Relaxed structures: P42/mnm MgF2(100) on Amm2 BaTiO3(100)

6 cells of MgF2(100) on 5 of BaTiO3(100), with [010] along [031]; the film is strained by −1.1% and −2.3% in the plane and +2.0% along its normal. The learned potential PET-MAD placed the film on the substrate, for up to three pairs of terminations. DFT then relaxed up to 6 Å on each side of the interface, with the rest of the substrate held and the rest of the film rigid, and the same atoms of each slab alone.

The interface (25 Ba, 96 F, 48 Mg, 75 O and 25 Ti atoms), relaxed in r2SCAN+rVV10:
269
Lattice="-8.0162 4.0134 0 -4.0345 -8.0268 0 0 0 51.2" pbc="T T F"
O -5.98 -5.962 6.552
Ba -8.033 -4.016 6.599
Ba -4.02 -4.016 6.599
O -9.983 -1.949 6.552
O -5.97 -1.949 6.552
O -1.956 -1.949 6.552
Ba -8.022 -0.002 6.599
Ba -4.009 -0.002 6.599
O -5.959 2.065 6.552
Ba -8.012 4.011 6.599
Ti -6.064 -6.054 8.444
Ti -10.067 -2.04 8.444
Ti -6.053 -2.04 8.444
Ti -2.04 -2.04 8.444
Ti -6.043 1.973 8.444
O -7.977 -5.98 8.458
O -3.964 -5.98 8.458
O -10.003 -3.945 8.458
O -5.99 -3.945 8.458
O -7.966 -1.967 8.458
O -3.953 -1.967 8.458
O -9.992 0.068 8.458
O -5.979 0.068 8.458
O -1.966 0.068 8.458
O -7.956 2.046 8.458
O -5.981 -5.965 10.487
Ba -12.045 -4.01 10.495
Ba -8.031 -4.01 10.495
Ba -4.018 -4.01 10.495
O -9.984 -1.951 10.487
O -5.971 -1.951 10.487
O -1.958 -1.951 10.487
Ba -8.021 0.003 10.495
Ba -4.007 0.003 10.495
O -5.96 2.062 10.487
Ti -6.077 -6.061 12.457
O -7.961 -5.971 12.457
O -3.948 -5.971 12.457
O -9.995 -3.932 12.457
O -5.982 -3.932 12.457
Ti -10.08 -2.048 12.457
O -7.951 -1.958 12.457
Ti -6.067 -2.048 12.457
O -3.937 -1.958 12.457
Ti -2.054 -2.048 12.457
O -9.985 0.081 12.457
O -5.971 0.081 12.457
O -1.958 0.081 12.457
Ti -6.056 1.965 12.457
O -7.94 2.055 12.457
O -5.981 -5.965 14.443
Ba -12.045 -4.008 14.443
Ba -8.032 -4.008 14.443
Ba -4.019 -4.008 14.443
O -9.984 -1.952 14.443
O -5.97 -1.952 14.443
O -1.957 -1.952 14.443
Ba -8.022 0.005 14.443
Ba -4.008 0.005 14.443
O -5.96 2.062 14.443
Ti -6.077 -6.061 16.428
O -7.961 -5.971 16.428
O -3.948 -5.971 16.428
O -9.995 -3.932 16.428
O -5.982 -3.932 16.428
Ti -10.08 -2.048 16.428
O -7.951 -1.958 16.428
Ti -6.067 -2.048 16.428
O -3.937 -1.958 16.428
Ti -2.054 -2.048 16.428
O -9.985 0.081 16.428
O -5.971 0.081 16.428
O -1.958 0.081 16.428
Ti -6.056 1.965 16.428
O -7.94 2.055 16.428
O -5.981 -5.965 18.414
Ba -12.045 -4.008 18.414
Ba -8.032 -4.008 18.414
Ba -4.019 -4.008 18.414
O -9.984 -1.952 18.414
O -5.97 -1.952 18.414
O -1.957 -1.952 18.414
Ba -8.022 0.005 18.414
Ba -4.008 0.005 18.414
O -5.96 2.062 18.414
Ti -6.102 -6.074 20.399
O -7.956 -5.962 20.393
O -3.942 -5.964 20.402
O -10.001 -3.941 20.381
O -5.967 -3.893 20.403
O -1.967 -3.908 20.395
Ti -10.107 -2.081 20.397
Ti -2.061 -2.061 20.385
Ti -6.06 -2.036 20.392
O -7.923 -1.949 20.384
O -3.929 -1.939 20.413
O -5.952 0.087 20.365
O -1.963 0.089 20.417
Ti -6.056 1.945 20.376
O -7.942 2.047 20.416
O -9.948 -1.995 22.34
Ba -7.966 -0.034 22.346
O -5.935 1.993 22.339
O -6.001 -5.903 22.355
Ba -8.034 -3.963 22.383
Ba -4.016 -3.976 22.395
O -2.03 -1.981 22.451
O -6.006 -1.843 22.466
Ba -0.057 0.003 22.457
Ba -3.919 -0.041 22.571
O -10.029 -3.955 24.187
O -5.849 -3.715 24.25
O -9.912 -0.139 24.196
O -7.912 2.011 24.194
Ti -5.951 1.97 24.215
Ti -6.131 -5.891 24.287
O -3.941 -5.873 24.296
O -8.03 -5.834 24.255
Ti -1.732 -2.369 24.314
Ti -10.214 -2.113 24.275
O -5.893 0.101 24.443
Ti -6.192 -1.964 24.454
O -1.857 0.449 24.513
O -7.925 -1.957 24.852
O -3.203 -1.841 25.144
F -6.027 -5.138 26.238
F -6.446 2.385 26.167
F -10.128 -2.457 26.362
F -5.421 -2.084 26.384
F -8.646 0.363 26.45
F -3.709 0.762 26.677
Mg -3.585 -1.111 26.931
Mg -8.53 -1.511 26.953
Mg -4.827 -3.832 27.129
Mg -9.881 -4.226 27.269
Mg -6.109 -6.627 27.399
Mg -7.145 1.032 27.377
F -8.287 -3.407 27.911
F -3.243 -2.903 27.861
F -1.729 -0.384 27.935
F -4.469 -5.582 28.026
F -7.021 -0.796 28.028
F -5.763 2.024 28.346
F -11.182 -3.8 28.619
F -9.757 -1.139 28.614
F -5.785 -3.236 28.727
F -4.439 -0.555 28.727
F -7.091 -5.842 28.838
F -8.396 1.533 28.764
Mg -1.996 -3.385 29.447
Mg -3.281 -6.048 29.52
Mg -7.328 -4.059 29.593
Mg -5.954 -1.436 29.567
Mg -0.633 -0.733 29.567
Mg -4.594 1.233 29.625
F -4.835 -6.984 30.397
F -3.483 -4.301 30.394
F -7.494 -2.304 30.434
F -2.168 -1.647 30.404
F -8.799 -4.974 30.495
F -6.131 0.328 30.469
F -10.16 -2.653 31.004
F -8.835 0.032 31.011
F -7.472 2.718 31.038
F -6.155 -4.645 31.065
F -4.815 -1.988 31.055
F -3.451 0.684 31.07
Mg -5.987 -6.414 31.921
Mg -9.995 -4.407 31.921
Mg -4.642 -3.738 31.921
Mg -8.651 -1.731 31.921
Mg -3.298 -1.062 31.921
Mg -7.306 0.944 31.921
F -4.496 -5.484 32.818
F -8.504 -3.477 32.818
F -3.151 -2.808 32.818
F -7.159 -0.801 32.818
F -1.806 -0.133 32.818
F -5.814 1.874 32.818
F -7.173 -5.822 33.363
F -11.181 -3.815 33.363
F -5.828 -3.146 33.363
F -9.836 -1.139 33.363
F -4.483 -0.47 33.363
F -8.492 1.536 33.363
Mg -3.312 -6.081 34.26
Mg -7.32 -4.074 34.26
Mg -1.967 -3.405 34.26
Mg -5.975 -1.399 34.26
Mg -0.622 -0.73 34.26
Mg -4.63 1.277 34.26
F -4.802 -7.011 35.16
F -8.81 -5.004 35.16
F -3.457 -4.335 35.16
F -7.465 -2.329 35.16
F -2.112 -1.66 35.16
F -6.12 0.347 35.16
F -6.131 -4.669 35.7
F -10.139 -2.662 35.7
F -4.786 -1.993 35.7
F -8.794 0.014 35.7
F -3.441 0.682 35.7
F -7.45 2.689 35.7
Mg -5.987 -6.414 36.6
Mg -9.995 -4.407 36.6
Mg -4.642 -3.738 36.6
Mg -8.651 -1.731 36.6
Mg -3.298 -1.062 36.6
Mg -7.306 0.944 36.6
F -4.496 -5.484 37.497
F -8.504 -3.477 37.497
F -3.151 -2.808 37.497
F -7.159 -0.801 37.497
F -1.806 -0.133 37.497
F -5.814 1.874 37.497
F -7.173 -5.822 38.042
F -11.181 -3.815 38.042
F -5.828 -3.146 38.042
F -9.836 -1.139 38.042
F -4.483 -0.47 38.042
F -8.492 1.536 38.042
Mg -3.312 -6.081 38.939
Mg -7.32 -4.074 38.939
Mg -1.967 -3.405 38.939
Mg -5.975 -1.399 38.939
Mg -0.622 -0.73 38.939
Mg -4.63 1.277 38.939
F -4.822 -6.998 39.823
F -8.83 -4.991 39.823
F -3.477 -4.322 39.823
F -7.485 -2.315 39.823
F -2.132 -1.647 39.823
F -6.14 0.36 39.823
F -6.162 -4.653 40.425
F -10.17 -2.646 40.425
F -4.817 -1.977 40.425
F -8.825 0.029 40.425
F -3.472 0.698 40.425
F -7.48 2.705 40.425
Mg -5.984 -6.418 41.294
Mg -9.992 -4.411 41.294
Mg -4.639 -3.742 41.294
Mg -8.647 -1.735 41.294
Mg -3.294 -1.066 41.294
Mg -7.302 0.94 41.294
F -4.442 -5.516 42.153
F -8.45 -3.509 42.153
F -3.097 -2.84 42.153
F -7.105 -0.834 42.153
F -1.752 -0.165 42.153
F -5.76 1.842 42.153
F -7.064 -5.88 42.848
F -11.072 -3.873 42.848
F -5.719 -3.204 42.848
F -9.727 -1.198 42.848
F -4.374 -0.529 42.848
F -8.382 1.478 42.848
Mg -3.356 -6.059 43.67
Mg -7.364 -4.052 43.67
Mg -2.011 -3.383 43.67
Mg -6.019 -1.377 43.67
Mg -0.666 -0.708 43.67
Mg -4.674 1.299 43.67
F -4.597 -7.111 44.641
F -8.605 -5.104 44.641
F -3.252 -4.435 44.641
F -7.26 -2.428 44.641
F -1.907 -1.759 44.641
F -5.915 0.247 44.641

The strained slab of P42/mnm MgF2(100) alone (96 F and 48 Mg atoms), relaxed in r2SCAN+rVV10:
144
Lattice="-8.0162 4.0134 0 -4.0345 -8.0268 0 0 0 32" pbc="T T F"
F -5.953 -4.753 6.808
F -9.961 -2.746 6.808
F -4.609 -2.077 6.808
F -8.617 -0.07 6.808
F -3.264 0.599 6.808
F -7.272 2.605 6.808
Mg -6.04 -6.385 7.759
Mg -10.049 -4.378 7.759
Mg -4.696 -3.709 7.759
Mg -8.704 -1.702 7.759
Mg -3.351 -1.033 7.759
Mg -7.359 0.973 7.759
F -4.399 -5.533 8.584
F -8.407 -3.526 8.584
F -3.055 -2.857 8.584
F -7.063 -0.851 8.584
F -1.71 -0.182 8.584
F -5.718 1.825 8.584
F -7.122 -5.845 9.281
F -11.13 -3.838 9.281
F -5.777 -3.169 9.281
F -9.785 -1.163 9.281
F -4.432 -0.494 9.281
F -8.441 1.513 9.281
Mg -3.313 -6.076 10.128
Mg -7.321 -4.069 10.128
Mg -1.968 -3.401 10.128
Mg -5.976 -1.394 10.128
Mg -0.624 -0.725 10.128
Mg -4.632 1.282 10.128
F -4.835 -6.988 11.004
F -8.843 -4.981 11.004
F -3.49 -4.312 11.004
F -7.498 -2.306 11.004
F -2.145 -1.637 11.004
F -6.153 0.37 11.004
F -6.165 -4.648 11.61
F -10.173 -2.642 11.61
F -4.82 -1.973 11.61
F -8.828 0.034 11.61
F -3.475 0.703 11.61
F -7.483 2.71 11.61
Mg -5.996 -6.408 12.49
Mg -10.004 -4.402 12.49
Mg -4.651 -3.733 12.49
Mg -8.659 -1.726 12.49
Mg -3.306 -1.057 12.49
Mg -7.315 0.949 12.49
F -4.505 -5.479 13.387
F -8.513 -3.472 13.387
F -3.16 -2.803 13.387
F -7.168 -0.796 13.387
F -1.815 -0.127 13.387
F -5.823 1.879 13.387
F -7.182 -5.816 13.932
F -11.19 -3.809 13.932
F -5.837 -3.141 13.932
F -9.845 -1.134 13.932
F -4.492 -0.465 13.932
F -8.5 1.542 13.932
Mg -3.32 -6.076 14.829
Mg -7.329 -4.069 14.829
Mg -1.976 -3.4 14.829
Mg -5.984 -1.393 14.829
Mg -0.631 -0.725 14.829
Mg -4.639 1.282 14.829
F -4.811 -7.006 15.729
F -8.819 -4.999 15.729
F -3.466 -4.33 15.729
F -7.474 -2.323 15.729
F -2.121 -1.655 15.729
F -6.129 0.352 15.729
F -6.14 -4.663 16.269
F -10.148 -2.657 16.269
F -4.795 -1.988 16.269
F -8.803 0.019 16.269
F -3.45 0.688 16.269
F -7.458 2.695 16.269
Mg -5.996 -6.408 17.169
Mg -10.004 -4.402 17.169
Mg -4.651 -3.733 17.169
Mg -8.659 -1.726 17.169
Mg -3.306 -1.057 17.169
Mg -7.315 0.949 17.169
F -4.505 -5.479 18.066
F -8.513 -3.472 18.066
F -3.16 -2.803 18.066
F -7.168 -0.796 18.066
F -1.815 -0.127 18.066
F -5.823 1.879 18.066
F -7.182 -5.816 18.611
F -11.19 -3.809 18.611
F -5.837 -3.141 18.611
F -9.845 -1.134 18.611
F -4.492 -0.465 18.611
F -8.5 1.542 18.611
Mg -3.32 -6.076 19.508
Mg -7.329 -4.069 19.508
Mg -1.976 -3.4 19.508
Mg -5.984 -1.393 19.508
Mg -0.631 -0.725 19.508
Mg -4.639 1.282 19.508
F -4.831 -6.992 20.392
F -8.839 -4.986 20.392
F -3.486 -4.317 20.392
F -7.494 -2.31 20.392
F -2.141 -1.641 20.392
F -6.149 0.366 20.392
F -6.171 -4.648 20.994
F -10.179 -2.641 20.994
F -4.826 -1.972 20.994
F -8.834 0.034 20.994
F -3.481 0.703 20.994
F -7.489 2.71 20.994
Mg -5.992 -6.412 21.863
Mg -10.001 -4.406 21.863
Mg -4.648 -3.737 21.863
Mg -8.656 -1.73 21.863
Mg -3.303 -1.061 21.863
Mg -7.311 0.946 21.863
F -4.45 -5.511 22.722
F -8.459 -3.504 22.722
F -3.106 -2.835 22.722
F -7.114 -0.828 22.722
F -1.761 -0.159 22.722
F -5.769 1.847 22.722
F -7.073 -5.875 23.417
F -11.081 -3.868 23.417
F -5.728 -3.199 23.417
F -9.736 -1.192 23.417
F -4.383 -0.523 23.417
F -8.391 1.483 23.417
Mg -3.364 -6.053 24.239
Mg -7.373 -4.047 24.239
Mg -2.02 -3.378 24.239
Mg -6.028 -1.371 24.239
Mg -0.675 -0.702 24.239
Mg -4.683 1.304 24.239
F -4.606 -7.105 25.21
F -8.614 -5.099 25.21
F -3.261 -4.43 25.21
F -7.269 -2.423 25.21
F -1.916 -1.754 25.21
F -5.924 0.253 25.21

The interface (25 Ba, 96 F, 48 Mg, 75 O and 25 Ti atoms), relaxed in r2SCAN+rVV10:
269
Lattice="-8.0162 4.0134 0 -4.0345 -8.0268 0 0 0 53.76" pbc="T T F"
O -7.891 -5.929 7.338
O -3.878 -5.929 7.338
O -9.95 -3.867 7.339
O -5.936 -3.867 7.339
O -7.881 -1.916 7.338
O -3.867 -1.916 7.338
O -9.939 0.146 7.339
O -5.926 0.146 7.339
O -1.912 0.146 7.339
O -7.87 2.098 7.338
Ti -6.092 -6.077 7.459
Ti -10.095 -2.063 7.459
Ti -6.081 -2.063 7.459
Ti -2.068 -2.063 7.459
Ti -6.071 1.95 7.459
O -5.973 -5.959 9.338
Ba -12.043 -4.007 9.256
Ba -8.029 -4.007 9.256
Ba -4.016 -4.007 9.256
O -9.976 -1.945 9.338
O -5.963 -1.945 9.338
O -1.949 -1.945 9.338
Ba -8.018 0.006 9.256
Ba -4.005 0.006 9.256
O -5.952 2.068 9.338
Ti -6.096 -6.079 11.34
O -7.94 -5.962 11.324
O -3.927 -5.962 11.324
O -9.984 -3.913 11.325
O -5.971 -3.913 11.325
Ti -10.099 -2.066 11.34
Ti -6.086 -2.066 11.34
Ti -2.073 -2.066 11.34
O -7.93 -1.949 11.324
O -3.916 -1.949 11.324
O -9.974 0.1 11.325
O -5.96 0.1 11.325
O -1.947 0.1 11.325
Ti -6.075 1.947 11.34
O -7.919 2.064 11.324
O -5.981 -5.965 13.305
Ba -12.045 -4.008 13.305
Ba -8.032 -4.008 13.305
Ba -4.019 -4.008 13.305
O -9.984 -1.952 13.305
O -5.97 -1.952 13.305
O -1.957 -1.952 13.305
Ba -8.022 0.005 13.305
Ba -4.008 0.005 13.305
O -5.96 2.062 13.305
Ti -6.077 -6.061 15.291
O -7.961 -5.971 15.291
O -3.948 -5.971 15.291
O -9.995 -3.932 15.291
O -5.982 -3.932 15.291
Ti -10.08 -2.048 15.291
O -7.951 -1.958 15.291
Ti -6.067 -2.048 15.291
O -3.937 -1.958 15.291
Ti -2.054 -2.048 15.291
O -9.985 0.081 15.291
O -5.971 0.081 15.291
O -1.958 0.081 15.291
Ti -6.056 1.965 15.291
O -7.94 2.055 15.291
O -5.981 -5.965 17.277
Ba -12.045 -4.008 17.277
Ba -8.032 -4.008 17.277
Ba -4.019 -4.008 17.277
O -9.984 -1.952 17.277
O -5.97 -1.952 17.277
O -1.957 -1.952 17.277
Ba -8.022 0.005 17.277
Ba -4.008 0.005 17.277
O -5.96 2.062 17.277
Ti -6.077 -6.061 19.263
O -7.961 -5.971 19.263
O -3.948 -5.971 19.263
O -9.995 -3.932 19.263
O -5.982 -3.932 19.263
Ti -10.08 -2.048 19.263
O -7.951 -1.958 19.263
Ti -6.067 -2.048 19.263
O -3.937 -1.958 19.263
Ti -2.054 -2.048 19.263
O -9.985 0.081 19.263
O -5.971 0.081 19.263
O -1.958 0.081 19.263
Ti -6.056 1.965 19.263
O -7.94 2.055 19.263
Ba -4.033 -8.018 21.226
O -5.983 -5.965 21.242
Ba -8.032 -4.003 21.226
Ba -4.014 -4.004 21.228
O -9.988 -1.951 21.248
O -5.972 -1.956 21.246
O -1.964 -1.955 21.234
Ba -8.017 0.005 21.228
Ba -4.006 0.007 21.228
O -5.965 2.061 21.232
O -7.968 2.048 23.239
O -7.986 -5.978 23.254
Ti -6.072 -6.034 23.282
O -3.965 -5.969 23.282
O -10.013 -3.933 23.253
O -5.985 -3.948 23.259
Ti -10.069 -2.027 23.284
O -7.956 -1.959 23.278
Ti -6.032 -2.045 23.287
O -3.953 -1.964 23.267
Ti -2.03 -2.043 23.287
O -9.99 0.061 23.265
O -5.978 0.065 23.276
O -1.967 0.076 23.268
Ti -6.057 1.986 23.277
Ba -4.066 -8.008 25.128
Ba -8.058 -4.003 25.114
Ba -7.99 -0.022 25.134
Ba -4.006 0.028 25.12
O -6.022 -5.955 25.185
Ba -4 -4.019 25.169
O -5.942 -1.978 25.203
O -1.938 -1.961 25.169
O -9.977 -1.941 25.204
O -6.006 2.088 25.15
F -1.227 -0.54 27.937
F -5.018 1.275 27.853
F -3.967 -5.95 27.971
F -7.98 -3.937 27.964
F -2.677 -3.285 27.953
F -6.805 -1.111 28.109
Mg -1.384 -2.205 28.841
Mg -7.972 -5.601 28.905
Mg -2.658 -4.931 28.888
Mg -6.72 -2.849 28.877
Mg -4.024 -7.565 28.961
Mg -5.354 -0.218 28.951
F -6.387 -4.689 29.718
F -10.395 -2.716 29.735
F -5.046 -2.052 29.67
F -9.073 -0.008 29.708
F -7.729 2.63 29.714
F -3.726 0.642 29.816
F -9.128 -5.034 30.388
F -3.757 -4.37 30.417
F -7.774 -2.352 30.437
F -2.429 -1.666 30.398
F -5.121 -7.03 30.451
F -6.425 0.341 30.454
Mg -3.958 -2.59 31.248
Mg -5.31 -5.245 31.273
Mg -9.307 -3.26 31.274
Mg -7.987 -0.565 31.263
Mg -2.621 0.09 31.308
Mg -6.635 2.108 31.274
F -10.841 -4.158 32.141
F -5.485 -3.481 32.138
F -9.499 -1.489 32.144
F -8.156 1.196 32.149
F -6.823 -6.16 32.162
F -4.146 -0.838 32.153
F -2.804 -3.16 32.743
F -4.154 -5.833 32.756
F -8.159 -3.833 32.753
F -6.824 -1.149 32.754
F -1.461 -0.486 32.764
F -5.469 1.527 32.752
Mg -3.985 -7.594 33.636
Mg -7.993 -5.588 33.636
Mg -2.64 -4.919 33.636
Mg -6.648 -2.912 33.636
Mg -1.295 -2.243 33.636
Mg -5.303 -0.236 33.636
F -6.501 -4.658 34.534
F -10.509 -2.651 34.534
F -5.156 -1.982 34.534
F -9.164 0.025 34.534
F -3.811 0.693 34.534
F -7.82 2.7 34.534
F -5.171 -7.002 35.079
F -9.179 -4.995 35.079
F -3.826 -4.327 35.079
F -7.834 -2.32 35.079
F -2.481 -1.651 35.079
F -6.489 0.356 35.079
Mg -5.317 -5.255 35.976
Mg -9.325 -3.248 35.976
Mg -3.972 -2.579 35.976
Mg -7.98 -0.573 35.976
Mg -2.627 0.096 35.976
Mg -6.636 2.103 35.976
F -6.807 -6.185 36.875
F -10.815 -4.178 36.875
F -5.462 -3.509 36.875
F -9.471 -1.503 36.875
F -4.118 -0.834 36.875
F -8.126 1.173 36.875
F -4.128 -5.849 37.415
F -8.137 -3.843 37.415
F -2.784 -3.174 37.415
F -6.792 -1.167 37.415
F -1.439 -0.498 37.415
F -5.447 1.508 37.415
Mg -3.985 -7.594 38.316
Mg -7.993 -5.588 38.316
Mg -2.64 -4.919 38.316
Mg -6.648 -2.912 38.316
Mg -1.295 -2.243 38.316
Mg -5.303 -0.236 38.316
F -6.501 -4.658 39.213
F -10.509 -2.651 39.213
F -5.156 -1.982 39.213
F -9.164 0.025 39.213
F -3.811 0.693 39.213
F -7.82 2.7 39.213
F -5.171 -7.002 39.758
F -9.179 -4.995 39.758
F -3.826 -4.327 39.758
F -7.834 -2.32 39.758
F -2.481 -1.651 39.758
F -6.489 0.356 39.758
Mg -5.317 -5.255 40.655
Mg -9.325 -3.248 40.655
Mg -3.972 -2.579 40.655
Mg -7.98 -0.573 40.655
Mg -2.627 0.096 40.655
Mg -6.636 2.103 40.655
F -6.827 -6.172 41.539
F -10.836 -4.165 41.539
F -5.483 -3.496 41.539
F -9.491 -1.489 41.539
F -4.138 -0.82 41.539
F -8.146 1.186 41.539
F -4.159 -5.834 42.141
F -8.167 -3.827 42.141
F -2.814 -3.158 42.141
F -6.822 -1.151 42.141
F -1.47 -0.483 42.141
F -5.478 1.524 42.141
Mg -3.981 -7.598 43.01
Mg -7.989 -5.591 43.01
Mg -2.636 -4.923 43.01
Mg -6.644 -2.916 43.01
Mg -1.291 -2.247 43.01
Mg -5.299 -0.24 43.01
F -6.447 -4.69 43.868
F -10.455 -2.683 43.868
F -5.102 -2.014 43.868
F -9.11 -0.007 43.868
F -3.757 0.661 43.868
F -7.766 2.668 43.868
F -5.061 -7.06 44.564
F -9.069 -5.054 44.564
F -3.716 -4.385 44.564
F -7.724 -2.378 44.564
F -2.372 -1.709 44.564
F -6.38 0.298 44.564
Mg -5.361 -5.233 45.386
Mg -9.369 -3.226 45.386
Mg -4.016 -2.557 45.386
Mg -8.024 -0.55 45.386
Mg -2.671 0.119 45.386
Mg -6.679 2.125 45.386
F -6.602 -6.285 46.357
F -10.611 -4.278 46.357
F -5.258 -3.609 46.357
F -9.266 -1.602 46.357
F -3.913 -0.933 46.357
F -7.921 1.073 46.357
